Relaxed point defects in Ca2Pt4Ge3 (Cmce)

Each is one defect in a periodic cell, named by the atoms that it adds and removes. Nearby atoms may have rearranged, and its site needn't be the most stable one. Unless it was free, the lattice is the bulk crystal's, which may come from another functional.

One Ca vacancy (Ca11Ge18Pt24), relaxed in r2SCAN:
53
Lattice="2.867 -7.6329 7.3644 -5.734 0 -14.7287 11.468 0 7.3644" pbc="T T T"
Pt -4.287 -1.094 -12.934
Pt -2.885 -2.74 -10.899
Ca 2.843 -1.564 -8.06
Ca -2.881 -1.529 -8.079
Pt -0.046 -2.782 -7.487
Ca -0.054 -6.098 -6.642
Pt 4.291 -1.085 -5.565
Ge 1.415 -3.642 -5.512
Ge 4.291 -3.628 -5.536
Pt -1.444 -1.076 -5.525
Pt 1.42 -1.068 -5.514
Ge -1.497 -3.705 -5.427
Ca 2.878 -6.097 -4.401
Pt 0.028 -4.918 -3.814
Ge -0.023 -7.603 -3.71
Pt 2.885 -2.715 -3.55
Ca -0.001 -1.545 -2.969
Ca 5.736 -1.363 -3.03
Pt 1.448 -6.588 -1.858
Ge 1.458 -4.004 -1.861
Ge 4.326 -3.991 -1.863
Ge 7.141 -3.984 -1.86
Pt 4.308 -6.593 -1.826
Ca 2.89 -1.539 -0.722
Pt -0.001 -2.779 -0.171
Pt 5.768 -2.75 -0.133
Ge 2.86 -7.622 0.021
Ge 8.597 -7.616 0.029
Pt 2.892 -4.886 0.133
Pt 8.571 -4.851 0.148
Ca 5.788 -6.108 0.753
Ge 1.447 -3.634 1.82
Pt 4.303 -1.051 1.847
Pt 7.156 -1.077 1.843
Ge 7.203 -3.71 1.943
Ge 4.32 -3.625 1.852
Ca 2.853 -6.096 2.964
Pt 5.694 -4.927 3.563
Ge 5.752 -7.605 3.665
Pt 8.58 -2.684 3.857
Ca 5.717 -1.545 4.408
Pt 4.275 -6.602 5.521
Pt 7.157 -6.567 5.523
Pt 10.026 -6.569 5.496
Ge 4.281 -4.02 5.525
Ge 7.151 -4.017 5.505
Ge 10.018 -4.023 5.482
Ge 8.6 -7.625 7.358
Pt 8.588 -4.888 7.5
Ca 11.455 -6.091 8.038
Pt 11.473 -4.891 10.881
Ge 11.461 -7.623 11.04
Pt 12.897 -6.582 12.896

One Pt vacancy (Ca12Ge18Pt23), relaxed in r2SCAN:
53
Lattice="2.867 -7.6329 7.3644 -5.734 0 -14.7287 11.468 0 7.3644" pbc="T T T"
Pt -4.3 -1.074 -12.888
Ge -2.869 0 -11.033
Pt -2.854 -2.746 -10.879
Ca -2.799 -1.575 -7.953
Pt 0.014 -2.735 -7.439
Ge 0.082 -0.052 -7.428
Pt 1.434 -0.999 -5.564
Ge -1.433 -3.647 -5.523
Ge 1.399 -3.607 -5.477
Ge 4.3 -3.596 -5.488
Pt 4.335 -1.047 -5.511
Ca 2.839 -6.069 -4.368
Pt -0.007 -4.94 -3.816
Pt 2.841 -2.724 -3.527
Ca -0.068 -1.575 -3.094
Ca 5.759 -1.556 -2.963
Ge 1.405 -4.014 -1.852
Pt 1.399 -6.618 -1.759
Pt 4.3 -6.554 -1.841
Ge 4.3 -4.009 -1.841
Ge 7.196 -4.014 -1.83
Ca 2.841 -1.556 -0.719
Pt -0.013 -2.746 -0.168
Pt 5.76 -2.724 -0.155
Ge 0.002 0 -0.014
Pt 2.839 -4.917 0.145
Pt 8.608 -4.94 0.134
Ca 5.762 -6.069 0.686
Ge 1.433 -3.63 1.841
Ge 4.301 -3.596 1.806
Ge 7.202 -3.607 1.795
Pt 4.266 -1.047 1.829
Pt 7.167 -0.999 1.882
Ca 8.602 -6.093 2.974
Ca 2.941 -6.037 2.968
Pt 5.778 -4.826 3.521
Ge 5.747 -7.62 3.652
Ge 8.519 -0.052 3.746
Pt 8.587 -2.735 3.757
Ca 5.705 -1.551 4.403
Pt 4.325 -6.605 5.504
Pt 7.167 -6.598 5.523
Pt 10.01 -6.605 5.543
Ge 4.33 -4.024 5.548
Ge 7.167 -3.99 5.523
Ge 10.005 -4.024 5.498
Ca 8.63 -1.551 6.643
Ge 8.588 -7.62 7.395
Pt 8.557 -4.826 7.526
Ca 5.733 -6.093 8.073
Ca 11.394 -6.037 8.079
Pt 11.496 -4.917 10.901
Pt 12.936 -6.618 12.805

One Ge vacancy (Ca12Ge17Pt24), relaxed in r2SCAN:
53
Lattice="2.867 -7.6329 7.3644 -5.734 0 -14.7287 11.468 0 7.3644" pbc="T T T"
Pt -4.3 -1.037 -12.888
Ca -2.849 -1.577 -8.06
Ca 2.854 -1.576 -8.059
Pt 0.013 -2.718 -7.502
Ge 0.033 -0.01 -7.349
Ca -0.092 -5.983 -6.651
Ge 4.229 -3.598 -5.527
Pt 1.411 -1.059 -5.497
Pt -1.433 -0.983 -5.523
Pt 4.278 -1.04 -5.51
Ge 1.202 -3.612 -5.43
Ca 2.838 -6.074 -4.385
Ge 0.016 -7.622 -3.695
Pt 0.084 -4.97 -3.721
Pt 2.825 -2.818 -3.505
Ca -0.018 -1.577 -2.986
Ca 5.725 -1.539 -2.99
Ge 7.181 -4.028 -1.927
Pt 1.442 -6.649 -1.778
Pt 4.3 -6.638 -1.841
Ge 1.42 -4.028 -1.755
Ge 4.3 -4.047 -1.841
Ca 2.876 -1.539 -0.692
Pt 5.776 -2.818 -0.177
Pt -0.035 -2.749 -0.136
Ge 8.585 -7.622 0.013
Pt 8.517 -4.97 0.038
Pt 2.905 -4.883 0.182
Ca 5.763 -6.074 0.703
Ge 7.399 -3.612 1.748
Ge 1.433 -3.608 1.841
Ge 4.372 -3.598 1.845
Pt 7.19 -1.059 1.815
Pt 4.323 -1.04 1.828
Ca 2.886 -6.069 2.976
Ca 8.693 -5.983 2.969
Pt 5.797 -4.811 3.511
Ge 5.748 -7.579 3.645
Ge 8.568 -0.01 3.667
Pt 2.902 -2.749 3.818
Pt 8.588 -2.718 3.82
Ca 5.747 -1.576 4.377
Pt 4.312 -6.615 5.509
Pt 7.167 -6.635 5.523
Pt 10.023 -6.615 5.538
Ge 7.167 -4.057 5.523
Ge 10.018 -4.016 5.468
Ge 4.317 -4.016 5.579
Ge 8.587 -7.579 7.401
Pt 8.538 -4.811 7.535
Ca 11.449 -6.069 8.071
Pt 11.43 -4.883 10.865
Pt 12.893 -6.649 12.825
